Relaxed structures from a DFT study of randomly placed Cu atoms on Al sites in CuAl (C2/m); 6.0 per 100 lattice sites, or 12% of the Al sites

They can include metastable forms, forms that only their symmetry keeps from distorting, and reference structures, such as a clean host or a free molecule. Many lattices were held, and may come from another functional. Learned potentials proposed many of the starting structures, and made any amorphous part.

A periodic cell (88 Al and 112 Cu atoms), relaxed in PBEsol with the lattice free:
200
Lattice="-1.7758 6.0725 11.0177 3.8892 12.2091 -5.5227 -14.0758 2.0375 -5.6175" pbc="T T T"
Al -10.142 10.259 -8.598
Al -10.145 14.166 -8.633
Al -8.158 12.234 -8.132
Cu -11.883 6.131 -6.893
Cu -10.274 8.138 -6.888
Cu -11.88 10.141 -6.896
Cu -10.263 12.201 -6.898
Cu -5.896 12.213 -6.871
Cu -10.281 16.28 -6.93
Cu -4.293 10.177 -6.811
Cu -4.278 14.215 -6.837
Al -12.647 4.059 -5.72
Al -9.527 14.242 -5.675
Al -9.512 6.109 -5.619
Cu -8.082 8.142 -5.567
Al -3.532 8.138 -5.585
Cu -2.114 10.142 -5.584
Al -9.518 10.169 -5.624
Al -6.643 10.181 -5.553
Cu -8.089 12.212 -5.598
Al -6.634 14.239 -5.579
Al -12.627 8.133 -5.458
Cu -3.531 12.193 -5.529
Al -0.785 12.189 -5.487
Al -6.64 6.103 -5.442
Cu -11.892 6.031 -4.361
Cu -11.89 10.227 -4.364
Cu -11.893 2.055 -4.307
Cu -10.24 4.077 -4.288
Cu -4.274 6.101 -4.287
Cu -10.242 8.13 -4.317
Cu -5.896 8.173 -4.327
Cu -4.287 10.15 -4.258
Cu 0.082 10.176 -4.26
Cu -10.269 12.198 -4.321
Cu -5.898 12.21 -4.306
Cu -11.892 14.22 -4.347
Cu -4.262 14.245 -4.282
Cu -10.254 16.271 -4.339
Cu 1.707 12.218 -4.241
Al -2.032 10.129 -3.052
Al -8.01 12.163 -3.063
Al -7.992 16.293 -3.077
Al -7.928 4.232 -3.023
Al -1.99 6.084 -2.979
Al -1.912 14.327 -3
Al -9.947 2.034 -2.871
Al -7.899 8.026 -2.933
Al -10.033 14.226 -2.86
Al -10.158 6.173 -2.762
Al -10.131 10.091 -2.786
Cu 1.951 10.161 -2.772
Al -3.99 12.201 -2.848
Al -4.078 16.256 -2.785
Al -12.119 4.048 -2.678
Al -4.166 4.135 -2.703
Al 1.925 6.091 -2.745
Cu -12.072 8.131 -2.699
Al -4.158 8.057 -2.73
Al -12.103 12.18 -2.662
Al -6.126 2.058 -2.606
Cu -6.084 6.108 -2.645
Al -6.083 10.189 -2.574
Al -0.059 12.098 -2.56
Al -6.073 14.202 -2.61
Al -0.041 8.218 -2.537
Cu -9.804 4.065 -1.392
Cu -8.189 10.159 -1.367
Cu -9.794 12.182 -1.364
Cu -8.168 14.227 -1.384
Cu -3.793 14.233 -1.373
Cu -9.801 16.272 -1.395
Cu -8.176 18.284 -1.408
Cu -3.833 2.044 -1.347
Cu -2.175 4.062 -1.327
Cu -8.196 6.096 -1.328
Cu -3.772 6.092 -1.259
Cu -9.775 8.143 -1.306
Cu -2.175 8.106 -1.332
Cu -3.802 10.129 -1.349
Cu -2.168 12.202 -1.322
Cu 2.195 12.222 -1.312
Cu -2.191 16.261 -1.31
Al -13.406 6.104 -0.152
Cu -4.555 12.179 -0.167
Al -1.432 2.031 -0.066
Cu -11.972 4.06 -0.107
Al -7.411 4.061 -0.114
Cu -5.986 6.076 -0.068
Cu -11.982 8.109 -0.135
Cu -7.422 8.12 -0.097
Cu -13.376 10.164 -0.061
Cu -5.985 10.156 -0.062
Al -1.443 10.156 -0.089
Al 1.446 10.17 -0.111
Cu -11.972 12.223 -0.116
Al -7.323 12.195 -0.144
Al -10.525 14.227 -0.055
Cu -5.973 14.243 -0.076
Al -1.416 14.237 -0.078
Cu -11.969 16.26 -0.124
Al -7.405 16.259 -0.131
Al -10.529 18.303 -0.056
Cu -5.991 2.048 -0.035
Cu 0.005 4.063 -0.008
Al -10.532 6.1 -0.008
Al -4.64 8.129 0.04
Cu 0.009 8.132 0.005
Al -10.627 10.16 -0.013
Cu 0.014 12.194 -0.031
Al 1.438 14.229 0.002
Al -1.43 6.093 0.052
Al -4.524 16.251 0.086
Al -4.535 4.061 0.153
Cu -3.774 14.148 1.146
Cu -3.775 1.965 1.196
Cu -9.79 4.052 1.208
Cu -8.157 6.058 1.216
Cu -3.761 6.129 1.236
Cu -14.164 8.13 1.166
Cu -9.784 8.135 1.224
Cu -8.171 10.185 1.168
Cu -3.773 10.183 1.202
Cu -9.792 12.195 1.21
Cu -2.144 12.201 1.238
Cu -8.143 14.225 1.2
Cu -9.791 16.261 1.208
Cu -2.149 16.267 1.236
Cu -8.13 18.284 1.192
Cu -2.153 4.061 1.278
Cu -2.162 8.139 1.264
Al -11.964 8.252 2.371
Al -11.933 12.059 2.4
Al 0.108 4.291 2.541
Al -5.804 5.912 2.488
Al -7.735 8.114 2.495
Al -5.844 10.166 2.458
Al 0.092 12.201 2.517
Al -5.798 14.343 2.485
Al 0.158 16.396 2.524
Al 0.15 7.931 2.603
Al -5.746 18.161 2.586
Al -14.014 6.164 2.682
Cu -13.93 10.145 2.653
Al -1.916 10.146 2.712
Al -7.9 12.191 2.665
Al -7.91 16.251 2.684
Al -2.013 2.084 2.765
Cu -1.951 6.096 2.77
Al -4.002 12.188 2.837
Al -2.04 14.292 2.752
Al -2.069 18.224 2.784
Cu -3.981 4.031 2.88
Al -9.964 6.171 2.897
Al -9.921 10.124 2.904
Al -9.984 14.204 2.874
Al 1.994 14.235 2.934
Cu -3.976 16.233 2.853
Al -3.924 8.023 2.954
Cu -7.677 6.099 4.128
Cu -13.654 8.112 4.133
Cu -12.042 10.16 4.143
Cu -7.665 10.153 4.134
Cu -7.685 14.195 4.141
Cu -1.697 4.062 4.196
Cu -6.048 8.119 4.173
Cu -1.689 8.138 4.212
Cu -0.082 10.134 4.225
Cu -6.051 12.186 4.16
Cu -1.719 12.206 4.182
Cu -0.083 14.234 4.176
Cu -1.675 16.247 4.221
Cu -0.116 18.279 4.227
Cu -0.094 6.114 4.288
Al -11.305 8.114 5.347
Al -5.289 6.082 5.448
Al -8.427 8.118 5.403
Cu -9.853 10.147 5.431
Cu -3.88 4.053 5.469
Cu -9.86 6.085 5.455
Al -2.424 6.088 5.499
Cu -3.881 8.123 5.495
Al -5.307 10.148 5.453
Al -2.43 10.148 5.518
Cu -3.876 12.178 5.46
Al 0.658 12.187 5.453
Al -2.448 14.217 5.542
Al 0.663 16.256 5.542
Cu -1.694 4.029 6.727
Cu -7.666 6.132 6.679
Cu -1.664 8.119 6.724
Cu -7.66 10.095 6.69
Cu -6.023 8.109 6.805
Cu -0.075 10.155 6.773
Cu -1.696 12.179 6.778
Cu -0.077 14.2 6.761
Al -3.724 7.957 8.034
Cu -1.895 6.086 8.412
Al -1.828 10.016 8.466
Cu -1.782 6.071 10.983

A periodic cell (88 Al and 112 Cu atoms), relaxed in PBEsol with the lattice free:
200
Lattice="9.8378 -6.0879 -5.4815 -3.8932 -12.2083 5.516 -10.1785 -2.0538 -11.162" pbc="T T T"
Al -0.26 -8.107 -14.099
Al -2.286 -10.167 -13.906
Al -4.369 -8.152 -13.771
Al -2.399 -6.113 -13.745
Cu -2.047 -12.214 -12.399
Cu -0.421 -10.174 -12.412
Cu -2.043 -8.161 -12.397
Cu -0.431 -6.101 -12.363
Cu -6.401 -4.086 -12.433
Al -5.662 -14.234 -11.161
Al 0.322 -12.206 -11.164
Al -5.661 -10.174 -11.223
Cu -4.209 -8.169 -11.165
Al -5.552 -6.116 -11.22
Al -8.74 -4.085 -11.247
Cu -4.227 -16.28 -11.122
Al -2.78 -14.244 -11.056
Cu -4.22 -12.211 -11.128
Al -2.779 -10.187 -11.074
Cu 1.756 -10.168 -11.072
Al 0.329 -8.135 -11.126
Cu -2.775 -6.112 -11.07
Cu 1.766 -6.099 -11.056
Al 3.18 -8.139 -10.868
Cu -6.388 -12.208 -9.86
Cu -6.36 -8.129 -9.87
Cu -2.005 -8.15 -9.867
Cu -7.996 -6.091 -9.876
Cu -6.359 -4.088 -9.853
Cu -6.389 -16.3 -9.832
Cu -2.051 -16.281 -9.795
Cu -8.031 -14.252 -9.842
Cu -0.407 -14.235 -9.797
Cu -2.026 -12.214 -9.79
Cu -7.999 -10.182 -9.841
Cu -0.422 -10.174 -9.835
Cu -0.386 -6.112 -9.781
Al -4.141 -16.3 -8.555
Al -10.106 -10.184 -8.632
Al -4.038 -7.985 -8.583
Al -10.097 -6.127 -8.646
Al 1.879 -14.293 -8.504
Al -4.112 -12.218 -8.546
Cu 1.874 -10.146 -8.457
Al 1.932 -6.213 -8.476
Al -4.02 -4.191 -8.545
Al -6.159 -14.246 -8.352
Al -0.053 -12.149 -8.384
Al -6.099 -10.168 -8.389
Al -6.144 -6.105 -8.367
Al -6.124 -2.054 -8.351
Al -0.188 -16.287 -8.303
Al -0.184 -8.154 -8.316
Al -0.167 -4.078 -8.306
Al -8.191 -12.229 -8.156
Al -8.165 -8.156 -8.159
Cu -2.238 -6.105 -8.197
Cu 5.762 -6.089 -8.238
Al -8.177 -4.073 -8.17
Al -2.221 -18.323 -8.088
Al -8.2 -16.272 -8.145
Al -2.202 -14.232 -8.089
Al 3.67 -12.105 -8.107
Al -2.214 -10.165 -8.132
Cu 3.713 -8.173 -8.137
Cu -5.922 -16.262 -6.858
Cu -11.912 -14.236 -6.94
Cu -10.276 -12.217 -6.933
Cu -5.921 -12.208 -6.861
Cu -11.91 -10.191 -6.923
Cu -4.287 -10.193 -6.863
Cu -10.266 -8.157 -6.934
Cu -5.9 -8.151 -6.886
Cu 0.029 -6.105 -6.887
Cu -5.907 -4.058 -6.889
Cu 0.038 -18.323 -6.804
Cu 1.684 -16.309 -6.81
Cu -4.296 -14.227 -6.847
Cu 0.044 -14.248 -6.847
Cu 1.653 -12.26 -6.764
Cu 0.033 -10.172 -6.845
Cu 1.641 -8.096 -6.771
Cu 6.026 -8.106 -6.805
Cu -4.313 -6.098 -6.816
Cu 7.623 -6.118 -6.759
Cu 1.67 -4.125 -6.776
Cu -4.277 -2.026 -6.839
Al -9.541 -14.255 -5.676
Al 2.429 -10.164 -5.696
Cu -8.092 -16.263 -5.598
Al -3.568 -16.276 -5.587
Al 2.428 -14.264 -5.558
Al -12.64 -12.228 -5.596
Cu -8.1 -12.212 -5.596
Al -9.537 -10.185 -5.649
Cu -2.129 -10.187 -5.571
Cu -8.087 -8.158 -5.602
Cu 3.864 -8.165 -5.568
Al -3.536 -8.138 -5.626
Al -6.66 -6.116 -5.555
Cu -2.116 -6.103 -5.572
Al -3.526 -4.068 -5.589
Al -0.699 -16.265 -5.468
Al -6.655 -14.242 -5.519
Cu -2.122 -14.248 -5.531
Al -3.564 -12.218 -5.468
Al -0.709 -12.228 -5.535
Cu 3.857 -12.204 -5.532
Al -6.644 -10.178 -5.542
Al 5.299 -10.158 -5.481
Al 2.575 -6.104 -5.526
Cu 5.292 -6.095 -5.526
Al -0.698 -8.154 -5.441
Al -0.675 -4.047 -5.427
Cu 0.127 -6.111 -4.413
Cu 0.072 -18.278 -4.264
Cu -5.889 -16.282 -4.328
Cu -11.89 -14.274 -4.336
Cu 0.086 -14.237 -4.267
Cu -10.274 -12.226 -4.334
Cu -5.917 -12.208 -4.283
Cu -4.285 -10.151 -4.273
Cu 0.067 -10.225 -4.318
Cu -5.904 -8.135 -4.291
Cu 1.697 -8.14 -4.251
Cu 6.044 -8.112 -4.252
Cu -5.89 -4.119 -4.341
Cu 1.678 -16.277 -4.217
Cu -4.283 -14.254 -4.249
Cu 1.706 -12.19 -4.212
Cu 6.034 -12.199 -4.237
Cu 7.667 -10.163 -4.226
Cu -4.249 -6.104 -4.228
Cu 7.681 -6.067 -4.215
Cu 1.695 -4.07 -4.234
Cu -4.276 -2.042 -4.249
Al -8.006 -12.227 -3.029
Al 3.957 -12.168 -2.97
Al -1.973 -10.15 -2.994
Al 3.911 -8.097 -3.036
Al -1.862 -6.093 -2.977
Al 3.901 -4.003 -3.013
Al -1.998 -2.072 -2.996
Cu 3.967 -16.284 -2.884
Cu -1.991 -14.285 -2.931
Al 2.012 -14.301 -2.799
Cu -4.01 -12.211 -2.825
Al -4.039 -8.129 -2.803
Al -4.134 -4.009 -2.754
Al 7.853 -12.198 -2.712
Al 1.782 -10.114 -2.72
Cu -0.148 -8.161 -2.66
Al 1.661 -6.098 -2.653
Cu -0.141 -4.041 -2.658
Cu 1.881 -2.035 -2.748
Al 5.778 -14.351 -2.552
Al -6.05 -14.185 -2.575
Al -0.19 -12.36 -2.594
Al -6.025 -10.294 -2.555
Al -0.136 -16.249 -2.546
Al 5.855 -10.125 -2.534
Cu -3.828 -6.098 -1.37
Cu 2.134 -16.276 -1.277
Cu -3.822 -14.26 -1.341
Cu -2.213 -12.187 -1.277
Cu 2.124 -12.19 -1.315
Cu -3.8 -10.156 -1.341
Cu 3.762 -10.165 -1.308
Cu -2.19 -8.128 -1.301
Cu 2.169 -8.122 -1.272
Cu 3.748 -6.086 -1.316
Cu -2.197 -4.088 -1.319
Cu 2.173 -4.074 -1.295
Cu 3.764 -14.175 -1.223
Al 4.49 -16.269 -0.115
Al -1.492 -14.245 -0.053
Al -4.562 -12.204 -0.131
Al -1.436 -10.159 -0.067
Al -1.423 -6.102 -0.083
Al -1.434 -2.042 -0.088
Cu -0.017 -16.24 -0.009
Cu -5.996 -14.239 -0.037
Al 1.415 -14.236 0.023
Cu -0.017 -12.202 -0.029
Cu -5.98 -10.182 -0.009
Al -4.549 -8.147 -0.005
Cu -0.002 -8.124 -0.036
Cu -0.002 -4.069 -0.045
Al -7.411 -12.215 0.087
Al 1.425 -10.159 0.062
Al 1.442 -6.09 0.09
Cu -3.814 -14.181 1.224
Cu -3.804 -10.191 1.225
Cu 2.16 -16.273 1.288
Cu -2.196 -12.203 1.271
Cu -2.182 -8.125 1.274
Al 0.012 -12.3 2.517
Al -1.959 -10.175 2.739
Al -4.045 -12.172 2.922
Cu -3.89 -12.206 5.507

A periodic cell (88 Al and 112 Cu atoms), relaxed in PBEsol with the lattice free:
200
Lattice="8.0421 8.0841 5.5714 7.7506 -0.0007 -11.031 -8.075 12.1737 -5.5933" pbc="T T T"
Al -0.162 12.309 -14.059
Al 3.646 8.094 -13.793
Al 3.592 16.151 -13.812
Cu 1.67 14.181 -13.698
Al 1.647 10.15 -13.641
Cu 3.942 6.066 -12.363
Cu -0.4 10.156 -12.359
Cu 3.929 10.157 -12.384
Cu -2.031 12.174 -12.38
Cu 5.55 12.169 -12.364
Cu 5.533 16.194 -12.376
Cu 5.585 4.057 -12.343
Cu 5.542 8.11 -12.323
Cu 3.951 14.172 -12.337
Al 6.311 2.03 -11.068
Al 6.311 6.087 -11.106
Al 0.348 8.123 -11.13
Al 6.3 10.138 -11.116
Cu -4.198 12.157 -11.087
Al 0.35 12.169 -11.104
Cu 1.77 14.183 -11.106
Cu 7.71 16.204 -11.052
Al 6.276 18.231 -11.123
Cu 1.771 6.114 -11.036
Al 3.208 8.115 -10.998
Cu 1.78 10.147 -11.046
Al 3.21 12.16 -11.035
Cu 7.727 12.154 -11.04
Al 6.279 14.177 -10.983
Al 3.198 16.202 -11.012
Cu 5.574 4.043 -9.751
Cu 3.972 6.077 -9.799
Cu -2.015 12.119 -9.832
Cu 5.547 12.153 -9.785
Cu -0.41 14.181 -9.818
Cu 3.933 14.178 -9.765
Cu 5.54 16.222 -9.783
Cu 3.936 18.237 -9.762
Cu 5.58 8.128 -9.725
Cu -0.374 10.141 -9.746
Cu 3.96 10.135 -9.749
Al 1.815 14.169 -8.551
Al 7.907 3.887 -8.487
Al 7.85 8.136 -8.472
Al -4.049 12.354 -8.481
Al 7.774 16.054 -8.495
Cu 1.893 6.107 -8.441
Al 1.916 10.179 -8.427
Cu 7.823 12.153 -8.442
Al 5.854 6.068 -8.314
Al -0.061 8.06 -8.339
Al 5.896 10.205 -8.31
Cu 5.829 14.165 -8.298
Al -0.307 16.134 -8.254
Al 5.834 18.231 -8.315
Al 5.719 2.034 -8.203
Al 11.718 8.11 -8.234
Al -0.272 12.231 -8.247
Cu -2.221 14.222 -8.162
Al 3.69 4.195 -8.08
Al 9.713 6.06 -8.073
Al 3.703 8.011 -8.076
Al -2.223 10.139 -8.098
Al 3.819 16.103 -8.055
Al 9.653 10.303 -8.03
Al 3.834 12.252 -8.032
Al 9.666 13.986 -8.017
Cu -5.904 12.162 -6.875
Cu 1.675 16.21 -6.876
Cu 7.64 2.018 -6.765
Cu 6.033 4.055 -6.822
Cu 0.069 6.089 -6.828
Cu 7.662 6.058 -6.783
Cu 11.987 6.053 -6.78
Cu 6.011 8.106 -6.822
Cu 13.627 8.093 -6.798
Cu 1.67 8.186 -6.752
Cu 0.028 10.144 -6.848
Cu 11.984 10.136 -6.765
Cu -4.286 10.163 -6.826
Cu 1.677 12.141 -6.827
Cu 6.056 12.143 -6.769
Cu 0.084 14.184 -6.77
Cu 6.036 16.222 -6.794
Cu 1.668 3.983 -6.725
Cu 7.63 10.106 -6.713
Cu 7.629 14.168 -6.746
Al 2.428 6.071 -5.676
Cu -2.101 6.108 -5.551
Al -3.547 8.109 -5.584
Cu -2.122 10.109 -5.552
Cu -2.129 14.219 -5.594
Al 2.421 14.185 -5.593
Al 5.312 14.177 -5.582
Al 2.408 18.228 -5.595
Cu 3.883 4.044 -5.517
Al 8.416 4.028 -5.522
Al 5.282 6.081 -5.493
Cu 9.84 6.058 -5.495
Cu 3.861 8.092 -5.528
Al 8.392 8.083 -5.514
Cu 15.779 8.084 -5.452
Cu 2.456 10.149 -5.467
Al 5.21 10.143 -5.484
Cu 9.823 10.091 -5.477
Cu 8.41 12.147 -5.528
Cu -3.532 12.168 -5.533
Al -0.797 12.177 -5.499
Cu 3.855 12.19 -5.521
Al 11.145 12.151 -5.45
Al -0.695 16.218 -5.485
Cu 3.853 16.201 -5.519
Al 5.282 18.213 -5.492
Al 2.444 2.017 -5.417
Al -0.652 8.1 -5.415
Al 11.273 8.089 -5.435
Al 5.286 2.024 -5.31
Cu -5.884 12.153 -4.361
Cu 6.067 4.084 -4.28
Cu 0.1 5.992 -4.327
Cu 1.705 8.074 -4.262
Cu -4.272 10.123 -4.263
Cu 0.088 10.183 -4.337
Cu 1.671 12.18 -4.275
Cu -4.289 14.227 -4.325
Cu 1.682 16.21 -4.272
Cu 1.741 4.064 -4.216
Cu 7.671 6.059 -4.189
Cu 6.04 8.106 -4.235
Cu 13.637 8.096 -4.175
Cu 7.662 10.122 -4.199
Cu 11.996 10.13 -4.196
Cu 6.065 12.159 -4.229
Cu 0.051 14.187 -4.241
Cu 7.63 14.193 -4.247
Cu 6.034 16.195 -4.2
Cu 0.06 18.244 -4.245
Al -1.923 6.197 -3.002
Al 3.959 8.12 -2.991
Al -1.953 10.004 -3.014
Al 3.936 12.144 -3.021
Al -2.042 14.205 -3.039
Al 3.945 16.191 -2.967
Cu 4.021 3.987 -2.895
Al 9.917 6.008 -2.94
Al 9.95 10.076 -2.909
Al -4.042 12.213 -2.882
Al 8.093 12.215 -2.877
Cu 1.952 2.024 -2.774
Al 1.923 6.087 -2.802
Al 1.899 10.087 -2.835
Al 1.906 14.181 -2.771
Al 1.957 18.24 -2.789
Al 7.859 8.081 -2.712
Al -0.084 3.993 -2.615
Al 5.773 5.979 -2.568
Cu -0.117 8.11 -2.643
Al -0.121 12.147 -2.573
Al -0.115 16.222 -2.561
Al 11.83 8.034 -2.481
Al 5.883 10.19 -2.514
Al 5.885 14.133 -2.512
Cu 2.148 4.061 -1.338
Cu 3.742 6.112 -1.262
Cu 8.104 6.051 -1.26
Cu 2.147 8.115 -1.303
Cu 3.759 10.137 -1.306
Cu 8.123 10.111 -1.276
Cu 2.146 12.142 -1.306
Cu 3.763 14.167 -1.287
Cu 2.137 16.196 -1.273
Cu 3.755 1.996 -1.222
Cu 9.746 8.092 -1.24
Al 4.532 4.046 -0.167
Al 4.609 12.145 -0.06
Cu 7.333 12.131 -0.083
Al 1.449 2.029 0
Cu -0.012 4.05 -0.02
Al 1.403 6.085 -0.01
Cu 5.953 6.08 0.015
Cu -0.025 8.113 -0.029
Al 4.506 8.106 -0.023
Al 1.396 10.13 0.03
Cu 5.948 10.088 0.007
Al 1.397 18.228 0.012
Al 7.398 8.095 0.085
Al 1.389 14.166 0.057
Cu 2.181 4.081 1.213
Cu 3.795 6.06 1.299
Cu 2.149 8.098 1.28
Cu 9.757 8.066 1.347
Cu 3.756 10.122 1.287
Cu 8.131 10.15 1.28
Cu 2.18 12.146 1.25
Cu 3.772 14.174 1.306
Cu 2.113 16.196 1.304
Al 6.031 10.109 2.533
Al 6.036 6.074 2.565
Al 4.069 12.152 2.732
Al 8.008 8.195 3.032
